Relaxed crystal structures

ZnIn2S4 (R3m), relaxed in HSE06+D3:
{"group": "R3m", "cell": {"a": 3.856, "c": 72.044}, "sites": [["Zn", "3a", 0, 0, 0], ["Zn", "3a", 0, 0, 0.1667], ["In", "3a", 0, 0, 0.2811], ["In", "3a", 0, 0, 0.4477], ["In", "3a", 0, 0, 0.5598], ["In", "3a", 0, 0, 0.7265], ["S", "3a", 0, 0, 0.0456], ["S", "3a", 0, 0, 0.1314], ["S", "3a", 0, 0, 0.2123], ["S", "3a", 0, 0, 0.5074], ["S", "3a", 0, 0, 0.5935], ["S", "3a", 0, 0, 0.674], ["S", "3a", 0, 0, 0.7601], ["S", "3a", 0, 0, 0.9648]]}

HgIn2Se4 (P-4m2), relaxed in HSE06+D3:
{"group": "P-4m2", "cell": {"a": 4.137, "c": 11.799}, "sites": [["Hg", "1a", 0, 0, 0], ["In", "2f", 0.5, 0.5, 0.2814], ["Se", "2g", 0, 0.5, 0.1365], ["Se", "2g", 0, 0.5, 0.5993]]}

In3AsSe3 (R3m), relaxed in HSE06+D3:
{"group": "R3m", "cell": {"a": 4.087, "c": 39.278}, "sites": [["In", "3a", 0, 0, 0], ["In", "3a", 0, 0, 0.7601], ["In", "3a", 0, 0, 0.228], ["As", "3a", 0, 0, 0.6956], ["Se", "3a", 0, 0, 0.1239], ["Se", "3a", 0, 0, 0.2916], ["Se", "3a", 0, 0, 0.865]]}

In3AsSe3 (P3m1), relaxed in HSE06+D3:
{"group": "P3m1", "cell": {"a": 4.094, "c": 12.792}, "sites": [["Se", "1a", 0, 0, 0], ["In", "1b", "1/3", "2/3", 0.0876], ["As", "1b", "1/3", "2/3", 0.2886], ["In", "1a", 0, 0, 0.3661], ["Se", "1a", 0, 0, 0.5637], ["In", "1c", "2/3", "1/3", 0.6858], ["Se", "1b", "1/3", "2/3", 0.7874]]}

YIn2AsSe3 (P3m1), relaxed in HSE06+D3:
{"group": "P3m1", "cell": {"a": 4.162, "c": 12.851}, "sites": [["Se", "1a", 0, 0, 0], ["In", "1b", "1/3", "2/3", 0.0827], ["As", "1b", "1/3", "2/3", 0.2839], ["In", "1a", 0, 0, 0.3562], ["Se", "1a", 0, 0, 0.5531], ["Y", "1c", "2/3", "1/3", 0.6797], ["Se", "1b", "1/3", "2/3", 0.7882]]}

In2AlAsSe3 (P3m1), relaxed in HSE06+D3:
{"group": "P3m1", "cell": {"a": 4.016, "c": 12.476}, "sites": [["Se", "1a", 0, 0, 0], ["Al", "1b", "1/3", "2/3", 0.0699], ["As", "1b", "1/3", "2/3", 0.2617], ["In", "1a", 0, 0, 0.3455], ["Se", "1a", 0, 0, 0.5482], ["In", "1c", "2/3", "1/3", 0.6746], ["Se", "1b", "1/3", "2/3", 0.7821]]}

In3AsSe3 (R3m), relaxed in HSE06+D3:
{"group": "R3m", "cell": {"a": 4.091, "c": 38.628}, "sites": [["Se", "3a", 0, 0, 0], ["In", "3a", 0, 0, 0.6958], ["As", "3a", 0, 0, 0.7623], ["In", "3a", 0, 0, 0.1214], ["Se", "3a", 0, 0, 0.1869], ["In", "3a", 0, 0, 0.8941], ["Se", "3a", 0, 0, 0.5945]]}

In3AsSe2S (R3m), relaxed in r2SCAN+rVV10:
{"group": "R3m", "cell": {"a": 4.104, "c": 38.447}, "sites": [["Se", "3a", 0, 0, 0], ["In", "3a", 0, 0, 0.3634], ["As", "3a", 0, 0, 0.4306], ["In", "3a", 0, 0, 0.7903], ["S", "3a", 0, 0, 0.8536], ["In", "3a", 0, 0, 0.2253], ["Se", "3a", 0, 0, 0.593]]}

In3AsSe2S (R3m), relaxed in HSE06+D3:
{"group": "R3m", "cell": {"a": 4.068, "c": 37.628}, "sites": [["Se", "3a", 0, 0, 0], ["In", "3a", 0, 0, 0.3637], ["As", "3a", 0, 0, 0.4318], ["In", "3a", 0, 0, 0.7919], ["S", "3a", 0, 0, 0.8561], ["In", "3a", 0, 0, 0.228], ["Se", "3a", 0, 0, 0.5961]]}

In3AsSe2S (Pmn21), relaxed in HSE06+D3:
{"group": "Pmn2_1", "cell": {"a": 8.105, "b": 7.172, "c": 6.537}, "sites": [["In", "4b", 0.2639, 0.3233, 0], ["In", "2a", 0, 0.1543, 0.5109], ["As", "2a", 0, 0.8447, 0.3106], ["S", "2a", 0, 0.1686, 0.8933], ["Se", "4b", 0.2721, 0.3257, 0.4006]]}

In3AsSe2S (Amm2), relaxed in HSE06+D3:
{"group": "Amm2", "cell": {"a": 4.107, "b": 8.15, "c": 11.728}, "sites": [["In", "2a", 0, 0, 0.479], ["In", "4e", 0.5, 0.2298, 0.2291], ["S", "2b", 0.5, 0, 0.1027], ["As", "2b", 0.5, 0, 0.6107], ["Se", "4d", 0, 0.2735, 0.3668]]}

In3AsSe2S (Cm), relaxed in HSE06+D3:
{"group": "Cm", "cell": {"a": 8.042, "b": 8.065, "c": 7.102, "beta": 125.81}, "sites": [["In", "2a", 0.5, 0, 0], ["In", "4b", 0.4967, 0.2385, 0.4671], ["As", "2a", 0.2984, 0, 0.1787], ["S", "2a", 0.8839, 0, 0.2296], ["Se", "4b", 0.8951, 0.2268, 0.7547]]}
